Relaxed point defects in ZnSe2Li2 (Pmm2)

Each is one defect in a periodic cell, named by the atoms that it adds and removes. Nearby atoms may have rearranged, and its site needn't be the most stable one. Unless it was free, the lattice is the bulk crystal's, which may come from another functional.

Li in place of one Zn atom (Li193Se192Zn95, charge -1), relaxed in r2SCAN+rVV10:
480
Lattice="0 -16.441 0 16.4184 -8.2205 0 0 0 34.5841" pbc="T T T"
Se 4.113 -18.494 0.014
Se 8.216 -18.497 0.008
Se 12.319 -18.498 0.013
Se 4.112 -14.387 0.013
Se 8.217 -14.384 0.009
Se 12.318 -14.384 0.013
Se 0 -10.263 0.009
Se 4.099 -10.278 0.013
Se 8.201 -10.276 0.009
Se 12.305 -10.274 0.014
Se -0.001 -6.179 0.009
Se 4.099 -6.164 0.013
Se 8.202 -6.164 0.009
Se 12.305 -6.167 0.014
Zn 8.212 -20.55 1.43
Zn 12.33 -20.565 1.43
Zn 8.211 -16.441 1.432
Zn 12.328 -16.44 1.429
Zn 0.002 -12.357 1.386
Zn 4.09 -12.344 1.429
Zn 8.212 -12.33 1.43
Zn 12.33 -12.318 1.43
Zn 0.003 -8.221 1.416
Zn 4.095 -8.221 1.428
Zn 8.212 -8.219 1.432
Zn -0.001 -4.085 1.386
Zn 4.091 -4.096 1.43
Li 0.002 0 1.431
Zn 4.08 -16.441 1.469
Zn 12.34 -8.22 1.468
Se 10.264 -20.552 2.836
Se 14.371 -20.539 2.835
Se 6.179 -16.441 2.836
Se 10.272 -16.441 2.835
Se 14.372 -16.441 2.84
Se 2.049 -12.318 2.835
Se 6.157 -12.331 2.835
Se 10.264 -12.329 2.836
Se 14.37 -12.343 2.835
Se 2.05 -8.22 2.84
Se 6.15 -8.22 2.835
Se 10.242 -8.22 2.837
Se 2.049 -4.121 2.835
Se 6.157 -4.109 2.836
Se 2.12 -16.44 2.891
Se 14.3 -8.221 2.89
Li 14.349 -22.609 4.155
Li 6.153 -18.491 4.179
Li 10.263 -18.496 4.179
Li 14.368 -18.494 4.174
Li 2.073 -14.387 4.158
Li 6.153 -14.39 4.179
Li 10.264 -14.385 4.179
Li 14.368 -14.387 4.175
Li 2.053 -10.273 4.175
Li 6.157 -10.276 4.178
Li 10.268 -10.271 4.179
Li 14.35 -10.273 4.156
Li 2.053 -6.166 4.174
Li 6.158 -6.165 4.178
Li 10.267 -6.169 4.179
Li 2.073 -2.052 4.156
Li 0.002 -16.44 4.405
Li 12.322 -20.549 4.483
Li 4.075 -16.44 4.491
Li 8.208 -16.441 4.486
Li 12.318 -16.44 4.483
Li 0.001 -12.337 4.47
Li 4.099 -12.328 4.482
Li 8.21 -12.33 4.487
Li 12.323 -12.332 4.483
Li 0.001 -8.22 4.482
Li 4.103 -8.22 4.483
Li 8.213 -8.22 4.486
Li 12.346 -8.22 4.49
Li 0.002 -4.102 4.47
Li 4.098 -4.112 4.482
Li 8.21 -4.11 4.488
Se 12.3 -22.596 5.847
Se 8.215 -18.496 5.846
Se 12.315 -18.493 5.84
Se 0.001 -14.396 5.819
Se 4.122 -14.375 5.848
Se 8.216 -14.385 5.845
Se 12.316 -14.388 5.84
Se 0.001 -10.278 5.832
Se 4.105 -10.273 5.84
Se 8.205 -10.275 5.845
Se 12.3 -10.285 5.848
Se 0.001 -6.162 5.832
Se 4.106 -6.168 5.839
Se 8.206 -6.164 5.845
Se 4.121 -2.065 5.848
Se 0.001 -2.044 5.819
Zn 14.37 -22.603 7.227
Zn 14.369 -18.495 7.247
Zn 2.052 -14.388 7.227
Zn 14.37 -14.38 7.248
Zn 2.051 -10.279 7.247
Zn 14.369 -10.27 7.227
Zn 2.052 -6.164 7.246
Zn 2.051 -2.056 7.227
Zn 6.158 -18.5 7.26
Zn 10.265 -18.494 7.257
Zn 6.161 -14.377 7.26
Zn 10.265 -14.382 7.257
Zn 6.156 -10.276 7.258
Zn 10.26 -10.281 7.259
Zn 6.156 -6.163 7.257
Zn 10.262 -6.158 7.259
Se 14.373 -20.552 8.599
Se 10.263 -20.546 8.619
Se 2.052 -16.443 8.592
Se 6.167 -16.438 8.612
Se 10.268 -16.438 8.613
Se 14.372 -16.438 8.602
Se 2.049 -12.336 8.598
Se 6.161 -12.326 8.621
Se 10.264 -12.332 8.62
Se 14.374 -12.322 8.599
Se 2.051 -8.221 8.601
Se 6.156 -8.219 8.613
Se 10.258 -8.219 8.611
Se 14.371 -8.217 8.591
Se 2.05 -4.106 8.599
Se 6.161 -4.112 8.619
Zn 0.004 -16.438 9.942
Zn 4.102 -16.441 9.949
Zn 12.323 -8.217 9.948
Zn 8.214 -20.549 9.969
Zn 12.326 -20.549 9.958
Zn 8.217 -16.438 9.965
Zn 12.326 -16.437 9.96
Zn 0.003 -12.33 9.953
Zn 4.097 -12.332 9.957
Zn 8.214 -12.327 9.968
Zn 12.327 -12.325 9.957
Zn 0.004 -8.218 9.958
Zn 4.099 -8.221 9.96
Zn 8.21 -8.218 9.965
Zn 0.004 -4.106 9.953
Zn 4.099 -4.109 9.958
Se 12.316 -22.605 11.317
Se 8.211 -18.495 11.324
Se 12.317 -18.494 11.319
Se 0.001 -14.385 11.311
Se 4.103 -14.387 11.318
Se 8.211 -14.383 11.324
Se 12.317 -14.382 11.319
Se 0.001 -10.274 11.316
Se 4.103 -10.277 11.319
Se 8.21 -10.273 11.324
Se 12.317 -10.271 11.317
Se 0.001 -6.162 11.315
Se 4.103 -6.165 11.319
Se 8.21 -6.163 11.324
Se 0.002 -2.051 11.311
Se 4.104 -2.054 11.317
Zn 14.369 -22.606 12.667
Zn 6.155 -18.496 12.67
Zn 10.264 -18.494 12.671
Zn 14.369 -18.495 12.669
Zn 2.05 -14.387 12.667
Zn 6.155 -14.388 12.67
Zn 10.264 -14.383 12.671
Zn 14.37 -14.384 12.669
Zn 2.05 -10.276 12.669
Zn 6.155 -10.276 12.671
Zn 10.265 -10.271 12.67
Zn 14.37 -10.273 12.667
Zn 2.051 -6.166 12.669
Zn 6.155 -6.167 12.671
Zn 10.264 -6.164 12.67
Zn 2.051 -2.054 12.667
Se 14.368 -20.551 14.026
Se 10.265 -20.55 14.028
Se 2.051 -16.441 14.028
Se 6.155 -16.442 14.03
Se 10.265 -16.439 14.03
Se 14.369 -16.44 14.027
Se 2.051 -12.332 14.026
Se 6.155 -12.332 14.028
Se 10.266 -12.328 14.028
Se 14.369 -12.328 14.026
Se 2.051 -8.22 14.027
Se 6.155 -8.221 14.03
Se 10.266 -8.218 14.03
Se 14.369 -8.219 14.027
Se 2.052 -4.109 14.026
Se 6.155 -4.111 14.028
Zn 12.317 -20.551 15.381
Zn 4.103 -16.441 15.382
Zn 8.211 -16.441 15.379
Zn 12.317 -16.44 15.381
Zn 0.001 -12.331 15.381
Zn 4.103 -12.331 15.381
Zn 8.21 -12.33 15.379
Zn 12.318 -12.329 15.381
Zn 0.001 -8.22 15.382
Zn 4.103 -8.221 15.381
Zn 8.21 -8.22 15.38
Zn 12.318 -8.22 15.382
Zn 0.001 -4.109 15.381
Zn 4.103 -4.11 15.381
Zn 8.21 -4.11 15.379
Zn 0.001 0 15.382
Se 8.209 -18.496 16.737
Se 12.314 -18.496 16.738
Se 0 -14.386 16.739
Se 4.104 -14.386 16.738
Se 8.209 -14.385 16.737
Se 12.314 -14.385 16.738
Se 0 -10.276 16.738
Se 4.104 -10.276 16.738
Se 8.209 -10.276 16.737
Se 12.315 -10.275 16.739
Se 0 -6.165 16.738
Se 4.104 -6.165 16.738
Se 8.209 -6.165 16.737
Se 12.314 -6.165 16.738
Se 0 -2.055 16.739
Se 4.104 -2.055 16.738
Zn 14.366 -22.607 18.087
Zn 6.157 -18.496 18.085
Zn 10.262 -18.497 18.085
Zn 14.366 -18.497 18.086
Zn 2.052 -14.386 18.087
Zn 6.157 -14.386 18.086
Zn 10.262 -14.386 18.085
Zn 14.366 -14.386 18.086
Zn 2.052 -10.276 18.086
Zn 6.157 -10.276 18.086
Zn 10.262 -10.276 18.086
Zn 14.366 -10.276 18.087
Zn 2.052 -6.165 18.086
Zn 6.157 -6.166 18.085
Zn 10.261 -6.166 18.086
Zn 2.052 -2.055 18.087
Se 10.261 -20.552 19.511
Se 14.366 -20.552 19.512
Se 2.052 -16.441 19.512
Se 6.157 -16.441 19.511
Se 10.261 -16.441 19.511
Se 14.366 -16.441 19.512
Se 2.052 -12.331 19.512
Se 6.157 -12.331 19.511
Se 10.261 -12.331 19.511
Se 14.366 -12.331 19.512
Se 2.052 -8.221 19.512
Se 6.157 -8.221 19.511
Se 10.261 -8.221 19.511
Se 14.366 -8.221 19.512
Se 2.052 -4.11 19.512
Se 6.157 -4.11 19.511
Li 12.313 -20.552 20.937
Li 4.104 -16.441 20.938
Li 8.209 -16.441 20.937
Li 12.313 -16.441 20.937
Li -0.001 -12.332 20.938
Li 4.104 -12.332 20.937
Li 8.209 -12.331 20.937
Li 12.313 -12.331 20.937
Li -0.001 -8.221 20.937
Li 4.104 -8.221 20.937
Li 8.209 -8.221 20.937
Li 12.313 -8.221 20.938
Li -0.001 -4.11 20.938
Li 4.104 -4.11 20.937
Li 8.209 -4.111 20.937
Li -0.001 0 20.938
Li 14.366 -22.607 21.077
Li 6.156 -18.497 21.076
Li 10.26 -18.497 21.075
Li 14.365 -18.497 21.076
Li 2.052 -14.386 21.077
Li 6.156 -14.386 21.076
Li 10.26 -14.386 21.075
Li 14.365 -14.386 21.076
Li 2.052 -10.276 21.076
Li 6.157 -10.276 21.075
Li 10.261 -10.276 21.076
Li 14.366 -10.276 21.077
Li 2.052 -6.166 21.076
Li 6.157 -6.166 21.075
Li 10.261 -6.166 21.076
Li 2.052 -2.055 21.077
Se 8.208 -18.497 22.514
Se 12.312 -18.497 22.515
Se -0.001 -14.387 22.516
Se 4.104 -14.387 22.516
Se 8.208 -14.386 22.514
Se 12.312 -14.386 22.515
Se -0.001 -10.277 22.515
Se 4.104 -10.277 22.515
Se 8.209 -10.276 22.514
Se 12.313 -10.276 22.516
Se -0.001 -6.165 22.515
Se 4.104 -6.165 22.515
Se 8.209 -6.166 22.514
Se 12.313 -6.166 22.516
Se -0.001 -2.055 22.516
Se 4.104 -2.055 22.515
Li 14.365 -22.608 24.044
Li 12.313 -20.552 24.02
Li 6.156 -18.497 24.042
Li 10.26 -18.497 24.041
Li 14.365 -18.498 24.041
Li 4.102 -16.442 24.021
Li 8.207 -16.442 24.018
Li 12.312 -16.442 24.017
Li 2.051 -14.387 24.044
Li 6.156 -14.387 24.042
Li 10.26 -14.386 24.041
Li 14.365 -14.386 24.041
Li -0.001 -12.332 24.02
Li 4.103 -12.332 24.02
Li 8.208 -12.331 24.018
Li 12.313 -12.331 24.02
Li 2.052 -10.277 24.041
Li 6.157 -10.277 24.041
Li 10.261 -10.276 24.042
Li 14.365 -10.276 24.044
Li -0.001 -8.221 24.017
Li 4.105 -8.221 24.017
Li 8.21 -8.221 24.018
Li 12.314 -8.221 24.021
Li 2.052 -6.165 24.041
Li 6.157 -6.165 24.041
Li 10.261 -6.166 24.042
Li -0.001 -4.11 24.02
Li 4.103 -4.11 24.02
Li 8.208 -4.111 24.018
Li 2.051 -2.055 24.044
Li -0.001 -0.001 24.022
Se 10.259 -20.552 25.534
Se 14.365 -20.552 25.535
Se 2.051 -16.442 25.537
Se 6.156 -16.442 25.534
Se 10.257 -16.442 25.531
Se 14.364 -16.442 25.531
Se 2.052 -12.332 25.535
Se 6.157 -12.332 25.534
Se 10.259 -12.331 25.534
Se 14.365 -12.331 25.535
Se 2.053 -8.221 25.531
Se 6.159 -8.221 25.531
Se 10.261 -8.221 25.535
Se 14.365 -8.221 25.537
Se 2.052 -4.111 25.535
Se 6.157 -4.111 25.534
Li 12.31 -16.442 27.046
Li -0.001 -8.221 27.047
Li 4.106 -8.221 27.046
Li 14.366 -22.607 27.061
Li 12.312 -20.553 27.052
Li 6.154 -18.497 27.056
Li 10.258 -18.496 27.053
Li 14.364 -18.496 27.053
Li 4.103 -16.442 27.055
Li 8.207 -16.442 27.052
Li 2.05 -14.387 27.061
Li 6.154 -14.387 27.056
Li 10.257 -14.388 27.053
Li 14.364 -14.388 27.053
Li -0.001 -12.333 27.055
Li 4.104 -12.332 27.052
Li 8.208 -12.331 27.052
Li 12.312 -12.331 27.052
Li 2.052 -10.275 27.053
Li 6.159 -10.275 27.053
Li 10.262 -10.276 27.056
Li 14.366 -10.276 27.061
Li 8.209 -8.221 27.052
Li 12.313 -8.221 27.055
Li 2.052 -6.167 27.053
Li 6.159 -6.167 27.053
Li 10.262 -6.166 27.056
Li -0.001 -4.11 27.055
Li 4.104 -4.11 27.052
Li 8.208 -4.111 27.052
Li 2.05 -2.056 27.061
Li -0.001 -0.001 27.061
Se 12.307 -18.494 28.55
Se 12.307 -14.39 28.55
Se 4.109 -10.273 28.55
Se 4.109 -6.169 28.55
Se 8.206 -18.496 28.557
Se -0.001 -14.387 28.561
Se 4.104 -14.387 28.557
Se 8.206 -14.387 28.557
Se -0.001 -10.273 28.55
Se 8.209 -10.276 28.557
Se 12.311 -10.276 28.557
Se -0.001 -6.17 28.55
Se 8.21 -6.167 28.557
Se 12.311 -6.167 28.557
Se -0.001 -2.056 28.561
Se 4.104 -2.055 28.557
Li 14.365 -22.607 30.101
Li 12.313 -20.548 30.061
Li 6.153 -18.495 30.092
Li 10.26 -18.496 30.088
Li 14.362 -18.493 30.082
Li 4.094 -16.442 30.076
Li 8.205 -16.442 30.068
Li 12.312 -16.442 30.063
Li 2.05 -14.387 30.101
Li 6.152 -14.388 30.092
Li 10.259 -14.387 30.088
Li 14.361 -14.39 30.082
Li -0.001 -12.327 30.067
Li 4.103 -12.327 30.061
Li 8.208 -12.331 30.066
Li 12.313 -12.336 30.061
Li 2.055 -10.273 30.081
Li 6.156 -10.276 30.088
Li 10.263 -10.275 30.092
Li 14.365 -10.276 30.101
Li -0.001 -8.221 30.065
Li 4.104 -8.221 30.063
Li 8.211 -8.221 30.068
Li 12.322 -8.221 30.076
Li 2.054 -6.17 30.081
Li 6.157 -6.166 30.088
Li 10.263 -6.168 30.092
Li -0.001 -4.116 30.067
Li 4.103 -4.115 30.061
Li 8.208 -4.111 30.066
Li 2.05 -2.056 30.101
Li -0.001 -0.001 30.09
Se 10.26 -20.551 31.58
Se 14.355 -20.537 31.564
Se 2.049 -16.442 31.591
Se 6.154 -16.441 31.586
Se 10.261 -16.442 31.582
Se 14.363 -16.441 31.575
Se 2.061 -12.317 31.564
Se 6.157 -12.331 31.58
Se 10.259 -12.332 31.58
Se 14.355 -12.346 31.564
Se 2.053 -8.221 31.575
Se 6.155 -8.221 31.582
Se 10.262 -8.221 31.586
Se 14.367 -8.221 31.591
Se 2.061 -4.126 31.564
Se 6.157 -4.111 31.58
Li 12.318 -20.558 33.03
Li 4.092 -16.441 33.045
Li 8.209 -16.441 33.032
Li 12.318 -16.441 33.032
Li -0.001 -12.346 33.023
Li 4.099 -12.337 33.03
Li 8.208 -12.331 33.029
Li 12.317 -12.325 33.03
Li -0.001 -8.221 33.03
Li 4.098 -8.221 33.032
Li 8.208 -8.221 33.032
Li 12.325 -8.221 33.045
Li -0.001 -4.096 33.024
Li 4.099 -4.104 33.03
Li 8.208 -4.11 33.029
Li -0.002 -0.001 33.104
Li 14.376 -22.586 33.182
Li 6.157 -18.497 33.179
Li 10.267 -18.498 33.174
Li 14.371 -18.498 33.171
Li 2.041 -14.366 33.182
Li 6.157 -14.386 33.179
Li 10.267 -14.385 33.174
Li 14.37 -14.384 33.171
Li 2.046 -10.278 33.171
Li 6.15 -10.278 33.174
Li 10.26 -10.276 33.179
Li 14.375 -10.297 33.183
Li 2.046 -6.164 33.171
Li 6.15 -6.164 33.174
Li 10.26 -6.165 33.178
Li 2.041 -2.076 33.182
Se -0.001 -14.321 34.544
Se -0.001 -2.121 34.544
